Relaxed structures from a DFT study of CCHCCHO adsorbed on Ru(10-11)

They can include metastable forms and reference structures, such as a clean host or a free molecule. Learned potentials proposed many of the starting structures, and made any amorphous part.

A slab (C4H2ORu56), relaxed in rev-vdW-DF2 with the first 28 atoms held:
63
Lattice="9.7555 0 0 -4.8777 9.4871 0 0 0 22.5" pbc="T T F"
Ru 3.493 0 6
Ru 8.371 1.355 6
Ru 3.493 2.711 6
Ru -1.385 4.066 6
Ru 3.493 5.421 6
Ru -1.385 6.777 6
Ru 3.493 8.132 6
Ru 0.866 0 6.343
Ru 5.743 1.355 6.343
Ru 0.866 2.711 6.343
Ru 5.744 4.066 6.343
Ru 0.866 5.421 6.343
Ru 5.744 6.777 6.343
Ru 0.866 8.132 6.343
Ru 7.241 0 8.058
Ru 2.363 1.355 8.058
Ru 7.241 2.711 8.058
Ru 2.363 4.066 8.058
Ru -2.515 5.421 8.058
Ru 2.363 6.777 8.058
Ru -2.515 8.132 8.058
Ru 4.614 0 8.401
Ru -0.264 1.355 8.401
Ru 4.614 2.711 8.401
Ru -0.264 4.066 8.401
Ru 4.614 5.421 8.401
Ru -0.264 6.777 8.401
Ru 4.614 8.132 8.401
Ru 1.217 0.013 10.127
Ru 1.218 2.711 10.143
Ru 6.11 4.085 10.149
Ru 1.208 5.426 10.149
Ru 6.089 6.782 10.149
Ru 1.234 8.138 10.137
Ru 6.122 1.355 10.153
Ru 3.481 1.372 10.455
Ru 8.34 2.719 10.5
Ru 3.482 4.068 10.487
Ru -1.404 5.435 10.496
Ru 3.466 6.779 10.492
Ru -1.405 8.145 10.483
Ru 3.479 9.472 10.463
Ru 0.105 1.349 12.136
Ru 0.143 4.057 12.145
Ru 5 5.447 12.141
Ru 0.141 6.774 12.143
Ru 4.991 8.147 12.145
Ru 5.001 0 12.185
Ru 5.05 2.732 12.155
Ru 2.337 5.411 12.416
Ru -2.546 6.811 12.412
Ru 2.358 8.111 12.438
Ru 7.259 1.349 12.5
Ru 2.375 2.72 12.48
Ru 7.275 4.14 12.506
Ru -2.555 9.46 12.466
C 3.695 1.283 13.304
C 5.83 2.031 13.978
C 4.803 1.006 14.189
O 7.167 3.889 14.573
C 6.488 2.859 14.915
H 4.772 0.296 15.026
H 6.429 2.652 15.998

A slab (C4H2ORu56), relaxed in rev-vdW-DF2 with the first 28 atoms held:
63
Lattice="9.7555 0 0 -4.8777 9.4871 0 0 0 22.5" pbc="T T F"
Ru 3.493 0 6
Ru 8.371 1.355 6
Ru 3.493 2.711 6
Ru -1.385 4.066 6
Ru 3.493 5.421 6
Ru -1.385 6.777 6
Ru 3.493 8.132 6
Ru 0.866 0 6.343
Ru 5.743 1.355 6.343
Ru 0.866 2.711 6.343
Ru 5.744 4.066 6.343
Ru 0.866 5.421 6.343
Ru 5.744 6.777 6.343
Ru 0.866 8.132 6.343
Ru 7.241 0 8.058
Ru 2.363 1.355 8.058
Ru 7.241 2.711 8.058
Ru 2.363 4.066 8.058
Ru -2.515 5.421 8.058
Ru 2.363 6.777 8.058
Ru -2.515 8.132 8.058
Ru 4.614 0 8.401
Ru -0.264 1.355 8.401
Ru 4.614 2.711 8.401
Ru -0.264 4.066 8.401
Ru 4.614 5.421 8.401
Ru -0.264 6.777 8.401
Ru 4.614 8.132 8.401
Ru 1.236 0 10.117
Ru 6.094 1.372 10.136
Ru 6.108 4.062 10.139
Ru 6.094 6.774 10.146
Ru 1.212 8.141 10.15
Ru 1.244 2.717 10.159
Ru 1.232 5.43 10.158
Ru 8.348 0.008 10.476
Ru 3.481 1.35 10.463
Ru -1.387 2.725 10.462
Ru 3.462 4.085 10.485
Ru -1.386 5.418 10.492
Ru 3.466 6.79 10.482
Ru -1.408 8.129 10.486
Ru 4.994 0.033 12.144
Ru 5 2.709 12.14
Ru 5.028 5.424 12.131
Ru 0.142 6.805 12.137
Ru 5.005 8.117 12.126
Ru 0.097 1.309 12.156
Ru 0.16 4.086 12.236
Ru 7.217 4.094 12.446
Ru -2.535 6.781 12.413
Ru 2.33 8.17 12.408
Ru -2.561 9.468 12.411
Ru 7.228 1.344 12.493
Ru 2.411 5.542 12.537
Ru 2.398 2.618 12.575
C -1.109 2.645 13.28
C 1.121 3.197 14.04
C -0.267 3.216 14.305
O 2.627 5.03 14.44
C 2.336 3.732 14.572
H -0.664 3.761 15.172
H 2.915 3.187 15.331

A slab (C4H2ORu56), relaxed in rev-vdW-DF2 with the first 28 atoms held:
63
Lattice="9.7555 0 0 -4.8777 9.4871 0 0 0 22.5" pbc="T T F"
Ru 3.493 0 6
Ru 8.371 1.355 6
Ru 3.493 2.711 6
Ru -1.385 4.066 6
Ru 3.493 5.421 6
Ru -1.385 6.777 6
Ru 3.493 8.132 6
Ru 0.866 0 6.343
Ru 5.743 1.355 6.343
Ru 0.866 2.711 6.343
Ru 5.744 4.066 6.343
Ru 0.866 5.421 6.343
Ru 5.744 6.777 6.343
Ru 0.866 8.132 6.343
Ru 7.241 0 8.058
Ru 2.363 1.355 8.058
Ru 7.241 2.711 8.058
Ru 2.363 4.066 8.058
Ru -2.515 5.421 8.058
Ru 2.363 6.777 8.058
Ru -2.515 8.132 8.058
Ru 4.614 0 8.401
Ru -0.264 1.355 8.401
Ru 4.614 2.711 8.401
Ru -0.264 4.066 8.401
Ru 4.614 5.421 8.401
Ru -0.264 6.777 8.401
Ru 4.614 8.132 8.401
Ru 6.094 1.367 10.135
Ru 6.102 4.062 10.144
Ru 6.095 6.778 10.145
Ru -3.636 9.484 10.115
Ru 1.241 2.715 10.168
Ru 1.228 5.434 10.165
Ru 1.216 8.139 10.152
Ru 8.345 0.005 10.473
Ru 3.48 1.345 10.469
Ru -1.4 2.726 10.457
Ru 3.457 4.076 10.493
Ru -1.39 5.418 10.493
Ru 3.469 6.785 10.488
Ru -1.404 8.13 10.489
Ru 5.007 0.027 12.147
Ru 4.973 2.703 12.141
Ru 5.027 5.416 12.134
Ru 0.123 6.817 12.142
Ru 5.012 8.127 12.125
Ru 0.107 1.313 12.156
Ru 0.146 4.112 12.232
Ru 2.32 0.007 12.417
Ru 7.21 4.082 12.447
Ru -2.543 6.782 12.418
Ru 2.334 8.165 12.414
Ru 7.227 1.351 12.494
Ru 2.345 2.682 12.518
Ru 2.427 5.513 12.495
C -1.061 2.596 13.291
C 1.093 3.471 14.087
C -0.307 3.26 14.313
O 2.525 5.289 14.588
C 1.836 4.307 14.987
H -0.812 3.777 15.144
H 1.829 4.102 16.074

A slab (C4H2ORu56), relaxed in rev-vdW-DF2 with the first 28 atoms held:
63
Lattice="9.7555 0 0 -4.8777 9.4871 0 0 0 22.5" pbc="T T F"
Ru 3.493 0 6
Ru 8.371 1.355 6
Ru 3.493 2.711 6
Ru -1.385 4.066 6
Ru 3.493 5.421 6
Ru -1.385 6.777 6
Ru 3.493 8.132 6
Ru 0.866 0 6.343
Ru 5.743 1.355 6.343
Ru 0.866 2.711 6.343
Ru 5.744 4.066 6.343
Ru 0.866 5.421 6.343
Ru 5.744 6.777 6.343
Ru 0.866 8.132 6.343
Ru 7.241 0 8.058
Ru 2.363 1.355 8.058
Ru 7.241 2.711 8.058
Ru 2.363 4.066 8.058
Ru -2.515 5.421 8.058
Ru 2.363 6.777 8.058
Ru -2.515 8.132 8.058
Ru 4.614 0 8.401
Ru -0.264 1.355 8.401
Ru 4.614 2.711 8.401
Ru -0.264 4.066 8.401
Ru 4.614 5.421 8.401
Ru -0.264 6.777 8.401
Ru 4.614 8.132 8.401
Ru 1.235 0.014 10.141
Ru 1.225 2.706 10.121
Ru 6.111 4.077 10.136
Ru 1.213 5.416 10.134
Ru 6.109 6.793 10.117
Ru 6.098 1.363 10.168
Ru 1.223 8.14 10.15
Ru 8.361 0.005 10.478
Ru 3.466 1.356 10.51
Ru 8.345 2.713 10.471
Ru 3.477 4.045 10.48
Ru -1.411 5.427 10.469
Ru 3.473 6.768 10.479
Ru -1.406 8.133 10.472
Ru 0.14 1.373 12.133
Ru 0.118 4.069 12.126
Ru 0.126 6.76 12.116
Ru 5.038 8.153 12.136
Ru 5.003 5.418 12.22
Ru 0.171 9.453 12.158
Ru 5.019 2.655 12.271
Ru 7.277 1.345 12.445
Ru 7.25 4.049 12.425
Ru -2.562 6.732 12.409
Ru 2.377 8.132 12.418
Ru 2.371 2.775 12.531
Ru 2.347 5.531 12.457
Ru -2.545 9.422 12.576
C 3.712 4.338 13.372
C 3.873 2.106 13.93
O -0.947 9.187 13.969
C 3.362 0.844 14.379
C 3.403 3.374 14.395
H 2.739 0.767 15.282
H 2.862 3.589 15.325
